Relaxed structures: AgAlSiSe4

In AgAlSiSe4, every Ag atom was replaced by Li, Na, Cu or Au. Each began in the structure of AgAlSiSe4, and the atoms and the lattice relaxed within its symmetry.

AgAlSiSe4 (I-4), relaxed in vdW-DF3-opt1 (Quantum ESPRESSO):
{"group": "I-4", "cell": {"a": 5.701, "c": 10.317}, "sites": [["Ag", "2a", 0, 0, 0], ["Al", "2d", 0, 0.5, 0.75], ["Se", "8g", 0.2135, 0.2384, 0.3631], ["Si", "2b", 0, 0, 0.5]]}

AgAlSiSe4 (I-4), relaxed in r2SCAN+D3(BJ)+SOC (our DFT code):
{"group": "I-4", "cell": {"a": 5.759, "c": 10.18}, "sites": [["Ag", "2a", 0, 0, 0], ["Al", "2d", 0, 0.5, 0.75], ["Se", "8g", 0.2169, 0.2301, 0.3647], ["Si", "2b", 0, 0, 0.5]]}

AgAlSiSe4 (I-4), relaxed in HSE12 (our DFT code):
{"group": "I-4", "cell": {"a": 5.838, "c": 10.205}, "sites": [["Ag", "2a", 0, 0, 0], ["Al", "2d", 0, 0.5, 0.75], ["Se", "8g", 0.2196, 0.2232, 0.3661], ["Si", "2b", 0, 0, 0.5]]}

LiAlSiSe4 (I-4), relaxed in PBEsol (our DFT code):
{"group": "I-4", "cell": {"a": 5.724, "c": 10.025}, "sites": [["Al", "2d", 0, 0.5, 0.75], ["Li", "2a", 0, 0, 0], ["Se", "8g", 0.2201, 0.2383, 0.3666], ["Si", "2b", 0, 0, 0.5]]}

LiAlSiSe4 (I-4), relaxed in r2SCAN (our DFT code):
{"group": "I-4", "cell": {"a": 5.791, "c": 10.118}, "sites": [["Al", "2d", 0, 0.5, 0.75], ["Li", "2a", 0, 0, 0], ["Se", "8g", 0.2248, 0.2302, 0.3692], ["Si", "2b", 0, 0, 0.5]]}

LiAlSiSe4 (I-4), relaxed in AM05 (VASP):
{"group": "I-4", "cell": {"a": 5.812, "c": 10.027}, "sites": [["Al", "2d", 0, 0.5, 0.75], ["Li", "2a", 0, 0, 0], ["Se", "8g", 0.2228, 0.2314, 0.3677], ["Si", "2b", 0, 0, 0.5]]}

LiAlSiSe4 (I-4), relaxed in r2SCAN+D3(BJ)+SOC (our DFT code):
{"group": "I-4", "cell": {"a": 5.712, "c": 10.102}, "sites": [["Al", "2d", 0, 0.5, 0.75], ["Li", "2a", 0, 0, 0], ["Se", "8g", 0.2233, 0.2354, 0.3686], ["Si", "2b", 0, 0, 0.5]]}

LiAlSiSe4 (I-4), relaxed in HSE12 (our DFT code):
{"group": "I-4", "cell": {"a": 5.786, "c": 10.098}, "sites": [["Al", "2d", 0, 0.5, 0.75], ["Li", "2a", 0, 0, 0], ["Se", "8g", 0.225, 0.2291, 0.3695], ["Si", "2b", 0, 0, 0.5]]}

NaAlSiSe4 (I-4), relaxed in r2SCAN+D3(BJ)+SOC (our DFT code):
{"group": "I-4", "cell": {"a": 6.358, "c": 8.818}, "sites": [["Al", "2d", 0, 0.5, 0.75], ["Na", "2a", 0, 0, 0], ["Se", "8g", 0.2027, 0.7811, 0.6425], ["Si", "2b", 0, 0, 0.5]]}

NaAlSiSe4 (I-4), relaxed in HSE12 (our DFT code):
{"group": "I-4", "cell": {"a": 6.386, "c": 9.057}, "sites": [["Al", "2d", 0, 0.5, 0.75], ["Na", "2a", 0, 0, 0], ["Se", "8g", 0.1968, 0.7791, 0.6398], ["Si", "2b", 0, 0, 0.5]]}

CuAlSiSe4 (I-4), relaxed in HSE06 (our DFT code):
{"group": "I-4", "cell": {"a": 5.512, "c": 10.576}, "sites": [["Al", "2d", 0, 0.5, 0.75], ["Cu", "2a", 0, 0, 0], ["Se", "8g", 0.2259, 0.247, 0.3715], ["Si", "2b", 0, 0, 0.5]]}

CuAlSiSe4 (I-4), relaxed in PBEsol (our DFT code):
{"group": "I-4", "cell": {"a": 5.4, "c": 10.559}, "sites": [["Al", "2d", 0, 0.5, 0.75], ["Cu", "2a", 0, 0, 0], ["Se", "8g", 0.2231, 0.2601, 0.3701], ["Si", "2b", 0, 0, 0.5]]}

CuAlSiSe4 (I-4), relaxed in r2SCAN (our DFT code):
{"group": "I-4", "cell": {"a": 5.472, "c": 10.624}, "sites": [["Al", "2d", 0, 0.5, 0.75], ["Cu", "2a", 0, 0, 0], ["Se", "8g", 0.2274, 0.2509, 0.372], ["Si", "2b", 0, 0, 0.5]]}

CuAlSiSe4 (I-4), relaxed in AM05 (VASP):
{"group": "I-4", "cell": {"a": 5.436, "c": 10.607}, "sites": [["Al", "2d", 0, 0.5, 0.75], ["Cu", "2a", 0, 0, 0], ["Se", "8g", 0.2255, 0.2565, 0.3713], ["Si", "2b", 0, 0, 0.5]]}

CuAlSiSe4 (I-4), relaxed in r2SCAN+D3(BJ)+SOC (our DFT code):
{"group": "I-4", "cell": {"a": 5.429, "c": 10.552}, "sites": [["Al", "2d", 0, 0.5, 0.75], ["Cu", "2a", 0, 0, 0], ["Se", "8g", 0.2256, 0.2537, 0.3711], ["Si", "2b", 0, 0, 0.5]]}

CuAlSiSe4 (I-4), relaxed in HSE12 (our DFT code):
{"group": "I-4", "cell": {"a": 5.509, "c": 10.551}, "sites": [["Al", "2d", 0, 0.5, 0.75], ["Cu", "2a", 0, 0, 0], ["Se", "8g", 0.2257, 0.2461, 0.3715], ["Si", "2b", 0, 0, 0.5]]}

AuAlSiSe4 (I-4), relaxed in vdW-DF3-opt1 (Quantum ESPRESSO):
{"group": "I-4", "cell": {"a": 5.621, "c": 10.473}, "sites": [["Al", "2d", 0, 0.5, 0.75], ["Au", "2a", 0, 0, 0], ["Se", "8g", 0.2119, 0.2434, 0.3633], ["Si", "2b", 0, 0, 0.5]]}

AuAlSiSe4 (I-4), relaxed in r2SCAN+D3(BJ)+SOC (our DFT code):
{"group": "I-4", "cell": {"a": 5.622, "c": 10.44}, "sites": [["Al", "2d", 0, 0.5, 0.75], ["Au", "2a", 0, 0, 0], ["Se", "8g", 0.2155, 0.2382, 0.3654], ["Si", "2b", 0, 0, 0.5]]}

AuAlSiSe4 (I-4), relaxed in HSE12 (our DFT code):
{"group": "I-4", "cell": {"a": 5.691, "c": 10.461}, "sites": [["Al", "2d", 0, 0.5, 0.75], ["Au", "2a", 0, 0, 0], ["Se", "8g", 0.218, 0.2319, 0.3667], ["Si", "2b", 0, 0, 0.5]]}

NaAlSiSe4 (I-4), held on the lattice of AgAlSiSe4, relaxed in r2SCAN+D3(BJ)+SOC (our DFT code):
{"group": "I-4", "cell": {"a": 5.76, "c": 10.178}, "sites": [["Al", "2d", 0, 0.5, 0.75], ["Na", "2a", 0, 0, 0], ["Se", "8g", 0.2114, 0.2245, 0.3615], ["Si", "2b", 0, 0, 0.5]]}

NaAlSiSe4 (I-4), held on the lattice of AgAlSiSe4, relaxed in HSE12 (our DFT code):
{"group": "I-4", "cell": {"a": 5.838, "c": 10.205}, "sites": [["Al", "2d", 0, 0.5, 0.75], ["Na", "2a", 0, 0, 0], ["Se", "8g", 0.214, 0.2178, 0.3628], ["Si", "2b", 0, 0, 0.5]]}
